Relaxed structures from a DFT study of Fe on W's site in free-standing monolayer 2H-WS2

They can include metastable forms and reference structures, such as a clean host or a free molecule. Learned potentials proposed many of the starting structures, and made any amorphous part.

A slab (FeS72W35, charge +2), relaxed in r2SCAN+rVV10:
108
Lattice="19.0199 0 0 -9.5099 16.4717 0 0 0 19" pbc="T T F"
S 3.16 1.824 7.935
S 6.339 1.831 7.934
S 9.51 1.831 7.934
S 12.681 1.831 7.935
S 15.859 1.824 7.936
S -1.581 4.577 7.931
S 1.579 4.577 7.931
S 4.755 4.573 7.934
S 7.925 4.575 7.935
S 11.094 4.575 7.935
S 14.263 4.573 7.935
S -3.173 7.317 7.936
S -0.001 7.322 7.935
S 3.171 7.318 7.936
S 6.341 7.32 7.934
S 9.509 7.32 7.935
S 12.677 7.319 7.934
S -4.759 10.065 7.936
S -1.586 10.065 7.936
S 1.586 10.065 7.936
S 4.758 10.066 7.937
S 7.926 10.066 7.935
S 11.092 10.065 7.935
S -6.336 12.813 7.932
S -3.168 12.81 7.935
S 0 12.812 7.936
S 3.169 12.81 7.936
S 6.335 12.815 7.933
S 9.509 12.822 7.936
S -4.755 15.55 7.931
S -1.586 15.559 7.936
S 1.587 15.559 7.937
S 4.756 15.551 7.932
S 0 1.753 8.01
S -7.99 15.593 8.011
S 7.993 15.596 8.013
Fe 0.003 0 9.501
W 6.336 0.004 9.499
W 9.51 0.004 9.5
W 12.684 0.004 9.5
W 4.75 2.742 9.499
W 7.925 2.745 9.499
W 11.095 2.745 9.5
W 14.27 2.742 9.5
W -1.583 2.758 9.5
W 1.583 2.758 9.499
W -0.001 5.49 9.499
W 3.171 5.484 9.499
W 6.339 5.49 9.499
W 9.509 5.49 9.499
W 12.679 5.49 9.5
W 15.847 5.484 9.499
W -1.587 8.233 9.499
W 1.585 8.233 9.499
W 4.758 8.233 9.499
W 7.925 8.236 9.5
W 11.094 8.235 9.5
W 14.26 8.233 9.499
W -3.172 10.98 9.499
W 0 10.98 9.499
W 3.172 10.981 9.5
W 6.346 10.982 9.5
W 9.509 10.987 9.5
W 12.673 10.981 9.5
W -7.912 13.72 9.5
W -4.755 13.725 9.499
W -1.586 13.727 9.499
W 1.586 13.728 9.5
W 4.755 13.726 9.501
W 7.912 13.721 9.501
W -6.328 16.462 9.5
W 6.329 16.463 9.501
S 0 1.754 10.989
S -7.989 15.593 10.99
S 7.993 15.596 10.989
S 3.161 1.825 11.063
S 6.339 1.832 11.064
S 9.509 1.832 11.065
S 12.681 1.832 11.065
S 15.859 1.824 11.064
S -1.581 4.577 11.068
S 1.58 4.577 11.067
S 4.755 4.573 11.064
S 7.925 4.575 11.063
S 11.094 4.575 11.064
S 14.263 4.573 11.064
S -3.173 7.317 11.062
S -0.001 7.322 11.064
S 3.171 7.317 11.062
S 6.341 7.319 11.064
S 9.509 7.319 11.064
S 12.677 7.319 11.065
S -4.759 10.065 11.062
S -1.587 10.064 11.063
S 1.586 10.065 11.063
S 4.758 10.065 11.063
S 7.927 10.065 11.065
S 11.092 10.065 11.064
S -6.335 12.813 11.068
S -3.168 12.809 11.064
S 0 12.812 11.063
S 3.168 12.81 11.065
S 6.335 12.814 11.069
S 9.51 12.822 11.065
S -4.754 15.55 11.068
S -1.586 15.559 11.063
S 1.586 15.559 11.063
S 4.756 15.551 11.069

A slab (FeS72W35, charge +2, net moment 2 μB), relaxed in r2SCAN+rVV10:
108
Lattice="19.0199 0 0 -9.5099 16.4717 0 0 0 19" pbc="T T F"
S 3.173 1.832 7.941
S 6.346 1.833 7.935
S 9.511 1.831 7.933
S 12.686 1.832 7.932
S 15.872 1.811 7.939
S -1.575 4.578 7.933
S 1.591 4.581 7.93
S 4.759 4.575 7.935
S 7.929 4.58 7.935
S 11.101 4.575 7.933
S 14.269 4.568 7.933
S -3.169 7.316 7.934
S -0.002 7.319 7.934
S 3.172 7.321 7.936
S 6.347 7.321 7.934
S 9.511 7.323 7.935
S 12.68 7.323 7.933
S -4.761 10.066 7.936
S -1.588 10.066 7.934
S 1.584 10.06 7.934
S 4.75 10.06 7.934
S 7.928 10.073 7.934
S 11.094 10.073 7.935
S -6.335 12.82 7.934
S -3.169 12.81 7.935
S -0.007 12.808 7.933
S 3.16 12.807 7.931
S 6.323 12.797 7.93
S 9.503 12.836 7.942
S 4.734 15.544 7.93
S -4.748 15.554 7.931
S -1.586 15.561 7.934
S 1.581 15.554 7.933
S 0.016 1.789 7.981
S 7.91 15.548 7.951
S -7.946 15.586 7.981
W 6.338 0.002 9.499
W 9.514 0 9.496
W 12.673 0.005 9.495
Fe 0.137 0.061 9.504
W 4.765 2.746 9.5
W 11.095 2.742 9.495
W 14.281 2.734 9.495
W -1.568 2.757 9.498
W 1.586 2.765 9.501
W 7.93 2.753 9.497
W 0.01 5.489 9.498
W 3.176 5.494 9.499
W 6.34 5.49 9.498
W 9.52 5.49 9.496
W 12.685 5.495 9.495
W 15.848 5.481 9.496
W -4.752 8.232 9.496
W -1.586 8.239 9.496
W 1.58 8.23 9.497
W 4.763 8.23 9.497
W 7.928 8.246 9.497
W 11.092 8.237 9.497
W -6.345 10.99 9.498
W -3.177 10.977 9.497
W 0.002 10.975 9.496
W 3.166 10.983 9.496
W 6.333 10.972 9.497
W 9.513 10.991 9.498
W -7.91 13.734 9.5
W -4.748 13.727 9.5
W -1.586 13.733 9.497
W 1.574 13.721 9.495
W 4.746 13.715 9.495
W 7.89 13.731 9.496
W 6.321 16.439 9.494
W -6.317 16.467 9.502
S 0.015 1.793 11.021
S -7.945 15.586 11.023
S 7.916 15.552 11.034
S 3.174 1.834 11.062
S 6.348 1.833 11.062
S 9.513 1.831 11.059
S 12.686 1.832 11.057
S 15.87 1.81 11.052
S -1.577 4.578 11.062
S 1.59 4.584 11.069
S 4.76 4.577 11.063
S 7.931 4.58 11.059
S 11.102 4.574 11.057
S 14.268 4.567 11.057
S -3.169 7.316 11.058
S -0.002 7.32 11.061
S 3.172 7.322 11.06
S 6.347 7.322 11.06
S 9.512 7.322 11.058
S 12.68 7.322 11.059
S -4.76 10.065 11.059
S -1.588 10.066 11.059
S 1.584 10.062 11.059
S 4.75 10.061 11.059
S 7.927 10.073 11.061
S 11.094 10.071 11.06
S -6.334 12.818 11.066
S -3.166 12.809 11.061
S -0.006 12.808 11.059
S 3.16 12.808 11.06
S 6.323 12.799 11.062
S 9.501 12.835 11.054
S 4.735 15.544 11.059
S -4.745 15.553 11.07
S -1.583 15.56 11.06
S 1.582 15.554 11.058

A slab (FeS72W35, net moment 2 μB), relaxed in r2SCAN+rVV10:
108
Lattice="19.0199 0 0 -9.5099 16.4717 0 0 0 19" pbc="T T F"
S 3.152 1.82 7.948
S 6.337 1.83 7.937
S 9.51 1.831 7.936
S 12.683 1.831 7.937
S 15.868 1.819 7.948
S 0.001 1.859 7.944
S -1.587 4.595 7.936
S 1.587 4.595 7.936
S 4.753 4.572 7.937
S 7.924 4.575 7.937
S 11.095 4.575 7.937
S 14.266 4.572 7.937
S -3.171 7.325 7.936
S 0 7.329 7.935
S 3.171 7.325 7.936
S 6.341 7.32 7.937
S 9.51 7.321 7.937
S 12.678 7.32 7.937
S -4.752 10.063 7.936
S -1.584 10.066 7.935
S 1.584 10.066 7.936
S 4.752 10.063 7.936
S 7.927 10.068 7.937
S 11.093 10.068 7.937
S -6.323 12.799 7.936
S -3.162 12.807 7.935
S 0 12.81 7.935
S 3.163 12.807 7.935
S 6.323 12.799 7.936
S 9.51 12.832 7.947
S -7.897 15.539 7.942
S -4.736 15.548 7.935
S 4.737 15.549 7.935
S 7.898 15.541 7.941
S -1.581 15.555 7.936
S 1.581 15.556 7.936
Fe 0.002 0 9.505
W 6.348 -0.001 9.5
W 9.51 0 9.499
W 12.672 0 9.5
W 4.749 2.742 9.5
W 7.924 2.745 9.499
W 11.096 2.745 9.499
W 14.271 2.741 9.5
W -1.568 2.772 9.501
W 1.568 2.772 9.501
W -3.174 5.497 9.5
W 0 5.504 9.5
W 3.173 5.497 9.5
W 6.339 5.489 9.499
W 9.51 5.49 9.499
W 12.681 5.489 9.499
W -4.756 8.235 9.499
W -1.585 8.239 9.5
W 1.585 8.239 9.5
W 4.755 8.236 9.499
W 7.925 8.237 9.499
W 11.094 8.237 9.499
W -6.336 10.974 9.5
W -3.167 10.979 9.499
W 0 10.981 9.499
W 3.167 10.979 9.5
W 6.336 10.974 9.5
W 9.51 10.988 9.5
W -7.893 13.727 9.499
W -4.743 13.719 9.5
W -1.581 13.724 9.499
W 1.582 13.725 9.499
W 4.743 13.72 9.5
W 7.893 13.728 9.5
W -6.324 16.443 9.501
W 6.325 16.443 9.5
S 3.153 1.82 11.053
S 6.337 1.83 11.063
S 9.51 1.831 11.062
S 12.683 1.831 11.062
S 15.867 1.819 11.053
S 0 1.861 11.061
S -1.587 4.596 11.065
S 1.587 4.596 11.065
S 4.754 4.573 11.063
S 7.924 4.575 11.062
S 11.095 4.575 11.062
S 14.266 4.573 11.063
S -3.172 7.325 11.063
S 0 7.33 11.065
S 3.171 7.325 11.063
S 6.341 7.32 11.062
S 9.51 7.321 11.062
S 12.678 7.32 11.062
S -4.752 10.062 11.063
S -1.584 10.066 11.063
S 1.584 10.067 11.063
S 4.752 10.063 11.063
S 7.927 10.068 11.062
S 11.093 10.068 11.062
S -6.323 12.799 11.064
S -3.162 12.806 11.064
S 0 12.81 11.063
S 3.162 12.807 11.064
S 6.324 12.799 11.064
S 9.509 12.832 11.053
S -7.898 15.542 11.058
S -4.735 15.547 11.065
S 4.736 15.548 11.065
S 7.9 15.542 11.058
S -1.58 15.555 11.063
S 1.581 15.555 11.063

A slab (FeS72W35, net moment 2 μB), relaxed in r2SCAN+rVV10:
108
Lattice="19.0199 0 0 -9.5099 16.4717 0 0 0 19" pbc="T T F"
S 3.188 1.832 7.93
S 6.349 1.832 7.937
S 9.512 1.833 7.937
S 12.678 1.832 7.937
S 15.855 1.823 7.945
S -1.579 4.572 7.933
S 1.583 4.563 7.934
S 4.76 4.58 7.937
S 7.928 4.581 7.937
S 11.096 4.58 7.938
S 14.265 4.574 7.938
S -3.168 7.316 7.938
S 0.002 7.315 7.938
S 3.17 7.314 7.937
S 6.343 7.326 7.937
S 9.511 7.329 7.938
S 12.68 7.325 7.937
S -4.752 10.065 7.938
S -1.583 10.061 7.936
S 1.583 10.059 7.937
S 4.752 10.062 7.937
S 7.929 10.078 7.938
S 11.093 10.078 7.937
S -6.325 12.812 7.936
S -3.163 12.808 7.936
S -0.002 12.806 7.937
S 3.158 12.804 7.935
S 6.319 12.807 7.935
S 9.513 12.849 7.948
S 4.728 15.546 7.931
S -4.742 15.557 7.934
S -1.582 15.555 7.935
S 1.577 15.555 7.937
S -0.003 1.756 7.997
S -7.932 15.575 7.97
S 7.898 15.559 7.964
W 3.195 0.021 9.499
W 9.508 0.001 9.5
W 12.668 0.001 9.5
Fe 18.808 0.03 9.501
W 1.62 2.736 9.5
W 4.764 2.748 9.5
W 7.93 2.75 9.5
W 11.096 2.748 9.5
W 14.264 2.744 9.5
W -1.57 2.756 9.501
W 0.001 5.483 9.5
W 3.168 5.485 9.5
W 6.344 5.496 9.5
W 9.511 5.497 9.5
W 12.681 5.494 9.5
W 15.852 5.484 9.5
W -4.754 8.235 9.5
W -1.583 8.231 9.5
W 1.586 8.229 9.5
W 4.754 8.233 9.5
W 7.927 8.245 9.5
W 11.096 8.245 9.5
W -6.337 10.983 9.5
W -3.165 10.979 9.5
W 0 10.976 9.5
W 3.166 10.976 9.5
W 6.337 10.98 9.5
W 9.511 11.001 9.5
W -4.744 13.726 9.499
W -1.582 13.725 9.5
W 1.579 13.723 9.5
W 4.736 13.721 9.5
W 7.888 13.73 9.5
W -7.889 13.755 9.499
W 6.302 16.447 9.501
W -3.161 16.47 9.5
S -0.003 1.756 11.004
S -7.934 15.576 11.027
S 7.897 15.559 11.038
S 3.188 1.832 11.069
S 6.349 1.832 11.063
S 9.512 1.833 11.063
S 12.678 1.832 11.064
S 15.855 1.823 11.057
S -1.579 4.573 11.068
S 1.584 4.563 11.066
S 4.76 4.58 11.062
S 7.928 4.58 11.063
S 11.096 4.58 11.062
S 14.265 4.574 11.063
S -3.169 7.316 11.062
S 0.002 7.315 11.062
S 3.17 7.314 11.063
S 6.343 7.326 11.063
S 9.511 7.329 11.062
S 12.68 7.325 11.063
S -4.752 10.065 11.062
S -1.584 10.061 11.064
S 1.583 10.059 11.063
S 4.752 10.062 11.063
S 7.929 10.078 11.062
S 11.093 10.078 11.062
S -6.325 12.812 11.063
S -3.163 12.808 11.063
S -0.002 12.806 11.063
S 3.158 12.803 11.065
S 6.319 12.807 11.066
S 9.514 12.849 11.051
S 4.727 15.546 11.07
S -4.743 15.557 11.065
S -1.582 15.555 11.065
S 1.577 15.554 11.064

A slab (FeS72W35), relaxed in r2SCAN+rVV10:
108
Lattice="19.0199 0 0 -9.5099 16.4717 0 0 0 19" pbc="T T F"
S 3.14 1.823 7.94
S 6.323 1.825 7.94
S 9.51 1.824 7.938
S 12.697 1.825 7.94
S 15.88 1.823 7.94
S -1.584 4.615 7.932
S 1.584 4.615 7.932
S 4.746 4.572 7.936
S 7.921 4.563 7.939
S 11.099 4.563 7.938
S 14.273 4.572 7.936
S -3.171 7.335 7.936
S 0 7.349 7.934
S 3.171 7.335 7.936
S 6.335 7.308 7.937
S 9.51 7.301 7.937
S 12.685 7.308 7.937
S 7.916 10.036 7.938
S 11.104 10.036 7.938
S -4.759 10.069 7.936
S -1.588 10.082 7.938
S 1.588 10.082 7.938
S 4.759 10.069 7.936
S 9.51 12.734 7.918
S -6.358 12.81 7.922
S -3.185 12.82 7.942
S 0 12.824 7.938
S 3.184 12.82 7.942
S 6.357 12.81 7.922
S -4.801 15.555 7.937
S -1.599 15.562 7.941
S 1.599 15.561 7.941
S 4.8 15.555 7.937
S 0 1.877 7.965
S -8.094 15.599 8.054
S 8.094 15.599 8.054
W 9.51 0 9.5
Fe 0 0.259 9.5
W 4.734 2.743 9.5
W 7.919 2.735 9.5
W 11.101 2.735 9.5
W 14.286 2.743 9.5
W -1.568 2.794 9.499
W 1.568 2.794 9.499
W -3.173 5.506 9.5
W 0 5.526 9.5
W 3.172 5.506 9.5
W 6.333 5.479 9.5
W 9.51 5.475 9.5
W 12.687 5.479 9.5
W -4.756 8.239 9.5
W 4.756 8.239 9.5
W 7.921 8.212 9.5
W 11.098 8.212 9.5
W -1.586 8.253 9.5
W 1.586 8.253 9.5
W 9.51 10.936 9.5
W -6.341 10.981 9.5
W -3.178 10.987 9.5
W 0 10.995 9.5
W 3.178 10.987 9.5
W 6.34 10.981 9.5
W 7.973 13.634 9.5
W 11.047 13.634 9.5
W -4.785 13.729 9.5
W -1.592 13.732 9.5
W 1.592 13.732 9.5
W 4.785 13.729 9.5
W -6.383 16.463 9.5
W -3.2 16.47 9.5
W 3.199 16.469 9.5
W 6.383 16.463 9.5
S -8.094 15.6 10.945
S 8.094 15.599 10.945
S 0 1.877 11.033
S 3.14 1.823 11.059
S 6.322 1.825 11.06
S 9.51 1.824 11.063
S 12.697 1.825 11.06
S 15.88 1.823 11.059
S -1.584 4.615 11.067
S 1.583 4.615 11.067
S 4.746 4.572 11.064
S 7.921 4.563 11.062
S 11.099 4.563 11.062
S 14.273 4.572 11.064
S -3.171 7.335 11.063
S 0 7.349 11.066
S 3.171 7.335 11.064
S 6.334 7.308 11.063
S 9.51 7.302 11.064
S 12.685 7.308 11.063
S 7.916 10.036 11.063
S 11.104 10.036 11.063
S -4.759 10.069 11.064
S -1.588 10.082 11.063
S 1.588 10.082 11.063
S 4.759 10.069 11.064
S 9.51 12.734 11.082
S -6.358 12.81 11.078
S -3.185 12.82 11.058
S 0 12.824 11.062
S 3.185 12.82 11.058
S 6.357 12.81 11.078
S -4.801 15.555 11.063
S -1.6 15.561 11.059
S 1.599 15.561 11.059
S 4.801 15.555 11.063

A slab (FeS72W35, net moment 4 μB), relaxed in r2SCAN+rVV10:
108
Lattice="19.0199 0 0 -9.5099 16.4717 0 0 0 19" pbc="T T F"
S 3.149 1.813 7.948
S 6.338 1.828 7.936
S 9.507 1.831 7.938
S 12.67 1.832 7.94
S 15.841 1.834 7.948
S -1.592 4.599 7.931
S 1.584 4.587 7.936
S 4.751 4.569 7.936
S 7.922 4.576 7.937
S 11.09 4.577 7.939
S 14.257 4.581 7.939
S -3.17 7.323 7.937
S 0.002 7.325 7.936
S 3.172 7.322 7.936
S 6.34 7.32 7.936
S 9.508 7.323 7.938
S 12.676 7.322 7.938
S -4.744 10.056 7.936
S -1.577 10.062 7.936
S 1.588 10.064 7.936
S 4.754 10.064 7.937
S 7.928 10.072 7.939
S 11.094 10.068 7.937
S -6.305 12.782 7.936
S -3.149 12.798 7.933
S 0.008 12.806 7.937
S 3.167 12.807 7.939
S 6.328 12.805 7.938
S 9.514 12.836 7.95
S -7.83 15.499 7.913
S -4.713 15.539 7.936
S 4.729 15.549 7.933
S -1.571 15.551 7.936
S 1.582 15.554 7.938
S -0.015 1.832 7.969
S 7.912 15.565 7.967
W 9.512 -0.001 9.502
W 12.668 0 9.504
W 4.748 2.736 9.498
W 7.921 2.745 9.5
W 11.088 2.747 9.502
W -1.61 2.79 9.503
W 1.555 2.765 9.5
W 14.255 2.75 9.503
W -3.176 5.499 9.502
W -0.001 5.498 9.5
W 3.171 5.494 9.499
W 6.336 5.489 9.499
W 9.506 5.492 9.5
W 12.674 5.495 9.502
W -4.754 8.233 9.501
W -1.583 8.236 9.501
W 1.587 8.237 9.5
W 4.756 8.235 9.5
W 7.924 8.239 9.5
W 11.093 8.239 9.5
W -6.327 10.963 9.5
W -3.159 10.973 9.5
W 0.006 10.977 9.501
W 3.17 10.977 9.502
W 6.337 10.978 9.501
W 9.513 10.991 9.501
W -7.872 13.712 9.5
W -4.725 13.708 9.5
W -1.573 13.72 9.501
W 1.585 13.723 9.503
W 4.747 13.722 9.503
W 7.893 13.742 9.502
Fe -9.343 16.375 9.501
W -6.302 16.432 9.5
W -3.149 16.469 9.499
W 6.288 16.469 9.503
S -0.013 1.836 11.036
S 7.916 15.566 11.035
S 3.151 1.813 11.05
S 6.337 1.829 11.062
S 9.505 1.832 11.065
S 12.669 1.833 11.067
S 15.841 1.835 11.058
S -1.591 4.601 11.072
S 1.585 4.588 11.063
S 4.751 4.569 11.06
S 7.921 4.576 11.062
S 11.089 4.578 11.064
S 14.257 4.582 11.066
S -3.17 7.324 11.065
S 0.003 7.325 11.064
S 3.172 7.321 11.063
S 6.34 7.319 11.062
S 9.507 7.323 11.063
S 12.676 7.323 11.064
S -4.744 10.056 11.065
S -1.577 10.061 11.065
S 1.588 10.063 11.066
S 4.755 10.062 11.064
S 7.929 10.071 11.062
S 11.094 10.068 11.064
S -6.305 12.783 11.063
S -3.15 12.799 11.067
S 0.006 12.805 11.066
S 3.166 12.805 11.066
S 6.329 12.804 11.066
S 9.515 12.836 11.052
S -7.828 15.501 11.087
S -4.713 15.54 11.063
S 4.73 15.549 11.074
S -1.572 15.551 11.065
S 1.58 15.554 11.067

A slab (FeS72W35, charge +1, net moment 1 μB), relaxed in r2SCAN+rVV10:
108
Lattice="19.0199 0 0 -9.5099 16.4717 0 0 0 19" pbc="T T F"
S 3.173 1.832 7.941
S 6.346 1.834 7.935
S 9.514 1.832 7.935
S 12.684 1.83 7.934
S 15.868 1.813 7.94
S -1.576 4.577 7.934
S 1.589 4.584 7.931
S 4.762 4.578 7.935
S 7.93 4.578 7.935
S 11.099 4.576 7.935
S 14.269 4.57 7.935
S -3.171 7.317 7.936
S 0 7.321 7.935
S 3.172 7.32 7.936
S 6.344 7.322 7.935
S 9.513 7.323 7.935
S 12.68 7.32 7.935
S -4.758 10.066 7.937
S -1.588 10.064 7.936
S 1.581 10.062 7.935
S 4.75 10.06 7.934
S 7.927 10.069 7.934
S 11.093 10.072 7.935
S -6.334 12.817 7.934
S -3.169 12.81 7.935
S -0.005 12.809 7.935
S 3.158 12.804 7.933
S 6.319 12.797 7.931
S 9.504 12.835 7.941
S 4.732 15.544 7.931
S 7.905 15.545 7.948
S -4.746 15.555 7.931
S -1.585 15.558 7.936
S 1.578 15.555 7.934
S 0.016 1.791 7.981
S -7.951 15.59 7.982
W 6.343 0.005 9.5
W 9.509 0.002 9.499
W 12.672 -0.001 9.498
Fe 0.125 0.071 9.504
W 4.762 2.749 9.5
W 7.931 2.748 9.499
W 11.1 2.745 9.498
W 14.275 2.737 9.497
W -1.568 2.753 9.498
W 1.59 2.768 9.501
W 0.005 5.492 9.5
W 3.176 5.49 9.5
W 6.345 5.493 9.499
W 9.515 5.493 9.499
W 12.684 5.489 9.498
W 15.851 5.484 9.499
W -1.586 8.233 9.499
W 1.585 8.234 9.499
W 4.757 8.233 9.499
W 7.928 8.239 9.498
W 11.097 8.24 9.498
W 14.263 8.234 9.499
W -3.172 10.98 9.499
W -0.004 10.979 9.499
W 3.165 10.976 9.498
W 6.335 10.974 9.497
W 9.509 10.993 9.498
W 12.675 10.985 9.499
W -7.909 13.736 9.498
W -4.751 13.729 9.5
W -1.587 13.727 9.499
W 1.578 13.723 9.498
W 4.74 13.717 9.496
W 7.89 13.727 9.494
W 6.323 16.44 9.494
W -6.318 16.464 9.501
S 0.017 1.793 11.02
S -7.948 15.589 11.02
S 7.916 15.55 11.031
S 3.174 1.832 11.061
S 6.347 1.834 11.064
S 9.515 1.832 11.063
S 12.685 1.829 11.061
S 15.867 1.81 11.053
S -1.577 4.576 11.064
S 1.589 4.585 11.069
S 4.762 4.578 11.064
S 7.931 4.578 11.062
S 11.099 4.576 11.062
S 14.269 4.569 11.062
S -3.171 7.317 11.062
S 0 7.322 11.063
S 3.172 7.32 11.063
S 6.345 7.323 11.063
S 9.513 7.324 11.062
S 12.68 7.32 11.062
S -4.758 10.066 11.062
S -1.588 10.064 11.063
S 1.581 10.063 11.063
S 4.751 10.061 11.062
S 7.927 10.07 11.061
S 11.092 10.072 11.062
S -6.335 12.817 11.064
S -3.169 12.81 11.064
S -0.004 12.809 11.063
S 3.159 12.805 11.063
S 6.32 12.799 11.061
S 9.502 12.835 11.053
S 4.735 15.545 11.061
S -4.744 15.554 11.069
S -1.584 15.558 11.063
S 1.579 15.555 11.062

A slab (FeS72W35, charge +1, net moment 3 μB), relaxed in r2SCAN+rVV10:
108
Lattice="19.0199 0 0 -9.5099 16.4717 0 0 0 19" pbc="T T F"
S 3.171 1.825 7.943
S 6.347 1.832 7.935
S 9.508 1.833 7.936
S 12.668 1.834 7.936
S 15.834 1.831 7.939
S -1.583 4.576 7.926
S 1.584 4.572 7.931
S 4.758 4.574 7.938
S 7.926 4.58 7.937
S 11.092 4.58 7.937
S 14.257 4.582 7.936
S -3.17 7.316 7.937
S 0 7.313 7.939
S 3.171 7.316 7.937
S 6.343 7.323 7.936
S 9.509 7.327 7.937
S 12.676 7.326 7.936
S -4.751 10.061 7.937
S -1.581 10.059 7.936
S 1.586 10.059 7.936
S 4.753 10.062 7.937
S 7.928 10.075 7.938
S 11.093 10.074 7.937
S -6.315 12.802 7.935
S -3.155 12.802 7.934
S 0.003 12.805 7.936
S 3.165 12.806 7.937
S 6.326 12.806 7.935
S 9.507 12.843 7.948
S -4.722 15.546 7.932
S 4.734 15.55 7.929
S -1.575 15.554 7.936
S 1.581 15.554 7.936
S 0.002 1.748 8.006
S -7.879 15.546 7.953
S 7.93 15.571 7.974
W 6.356 0.002 9.501
W 9.512 0.001 9.5
W 12.671 0.002 9.5
W 15.801 0.002 9.5
W 4.762 2.743 9.501
W 7.927 2.749 9.501
W 11.088 2.749 9.5
W 14.254 2.749 9.5
W 1.578 2.759 9.501
W 17.399 2.77 9.5
W 0.002 5.478 9.5
W 3.17 5.485 9.501
W 6.341 5.494 9.501
W 9.509 5.496 9.501
W 12.675 5.499 9.5
W 15.849 5.485 9.5
W -1.585 8.231 9.5
W 1.586 8.23 9.5
W 4.757 8.232 9.501
W 7.925 8.243 9.501
W 11.094 8.243 9.501
W 14.265 8.232 9.5
W -6.337 10.976 9.501
W -3.164 10.975 9.5
W 0.003 10.974 9.5
W 3.168 10.977 9.5
W 6.337 10.979 9.501
W 9.513 10.997 9.501
W -7.886 13.724 9.501
W -4.732 13.718 9.501
W -1.578 13.723 9.5
W 1.582 13.723 9.5
W 4.748 13.724 9.5
W 7.888 13.744 9.501
Fe -9.25 16.468 9.502
W -6.295 16.451 9.501
S 0.001 1.748 10.995
S 7.931 15.572 11.026
S 3.171 1.826 11.059
S 6.347 1.832 11.066
S 9.508 1.833 11.065
S 12.668 1.834 11.065
S 15.834 1.831 11.061
S -1.583 4.576 11.074
S 1.584 4.573 11.07
S 4.758 4.574 11.064
S 7.926 4.58 11.064
S 11.092 4.58 11.064
S 14.257 4.582 11.064
S -3.17 7.316 11.063
S 0 7.313 11.061
S 3.171 7.316 11.064
S 6.343 7.323 11.065
S 9.509 7.327 11.064
S 12.677 7.326 11.065
S -4.751 10.06 11.064
S -1.581 10.059 11.064
S 1.586 10.059 11.065
S 4.753 10.062 11.064
S 7.928 10.075 11.064
S 11.093 10.074 11.065
S -6.315 12.802 11.067
S -3.155 12.802 11.067
S 0.003 12.805 11.065
S 3.164 12.807 11.064
S 6.326 12.806 11.066
S 9.506 12.843 11.054
S -7.879 15.546 11.05
S -4.722 15.546 11.071
S -1.575 15.554 11.065
S 1.582 15.554 11.064
S 4.734 15.55 11.072

A slab (FeS72W35, charge +1, net moment 1 μB), relaxed in HSE06:
108
Lattice="18.9535 0 0 -9.4768 16.4142 0 0 0 19" pbc="T T F"
S 3.167 1.829 7.946
S 6.327 1.829 7.94
S 9.483 1.827 7.941
S 12.64 1.823 7.942
S -1.572 4.565 7.938
S 1.585 4.577 7.933
S 4.748 4.565 7.94
S 7.905 4.564 7.941
S 11.061 4.561 7.942
S 14.22 4.554 7.942
S -3.16 7.293 7.942
S 0 7.299 7.94
S 3.162 7.297 7.941
S 6.323 7.299 7.941
S 9.481 7.299 7.942
S 12.636 7.295 7.941
S -4.741 10.031 7.942
S -1.582 10.029 7.94
S 1.575 10.028 7.94
S 4.733 10.025 7.942
S 7.899 10.035 7.942
S 11.053 10.037 7.942
S 6.292 12.749 7.94
S -6.31 12.771 7.938
S -3.156 12.765 7.94
S -0.005 12.764 7.94
S 3.145 12.759 7.94
S -4.721 15.499 7.933
S -1.577 15.504 7.941
S 1.572 15.5 7.941
S 4.711 15.488 7.94
S 0.02 1.802 7.981
S 15.812 1.805 7.952
S 9.47 12.789 7.952
S -7.909 15.532 7.983
S 7.866 15.484 7.961
W 6.324 0.005 9.5
W 9.476 0.003 9.5
W 12.625 -0.001 9.502
Fe 0.091 0.053 9.501
W 4.75 2.742 9.5
W 7.905 2.739 9.5
W 11.062 2.736 9.501
W 14.224 2.729 9.501
W -1.563 2.753 9.501
W 1.592 2.773 9.5
W -3.156 5.467 9.5
W 0.005 5.476 9.5
W 3.166 5.474 9.5
W 6.325 5.476 9.5
W 9.483 5.475 9.5
W 12.641 5.471 9.501
W -4.74 8.206 9.5
W -1.581 8.207 9.5
W 1.58 8.207 9.5
W 4.74 8.205 9.501
W 7.901 8.211 9.501
W 11.059 8.211 9.501
W -6.321 10.947 9.5
W -3.16 10.942 9.5
W -0.004 10.941 9.5
W 3.152 10.937 9.501
W 6.311 10.934 9.502
W 9.475 10.953 9.502
W -7.875 13.682 9.501
W -4.732 13.681 9.5
W -1.58 13.679 9.5
W 1.571 13.675 9.501
W 4.719 13.667 9.502
W 7.853 13.673 9.503
W -6.28 16.407 9.5
W 6.292 16.378 9.503
S 0.021 1.802 11.02
S -7.908 15.532 11.02
S 7.865 15.483 11.046
S 3.167 1.829 11.054
S 6.327 1.829 11.06
S 9.482 1.827 11.06
S 12.64 1.824 11.061
S 15.812 1.807 11.051
S -1.571 4.566 11.063
S 1.585 4.577 11.067
S 4.748 4.565 11.06
S 7.904 4.563 11.059
S 11.061 4.561 11.059
S 14.22 4.554 11.059
S -3.16 7.293 11.058
S 0 7.299 11.059
S 3.161 7.297 11.059
S 6.323 7.298 11.06
S 9.481 7.298 11.059
S 12.637 7.295 11.06
S -4.74 10.031 11.058
S -1.583 10.029 11.059
S 1.574 10.028 11.06
S 4.732 10.025 11.061
S 7.899 10.034 11.061
S 11.054 10.037 11.06
S 6.292 12.749 11.065
S -6.308 12.771 11.064
S -3.156 12.765 11.059
S -0.005 12.764 11.06
S 3.144 12.758 11.063
S 9.471 12.789 11.052
S -4.721 15.499 11.067
S -1.577 15.504 11.059
S 1.571 15.5 11.061
S 4.71 15.488 11.065
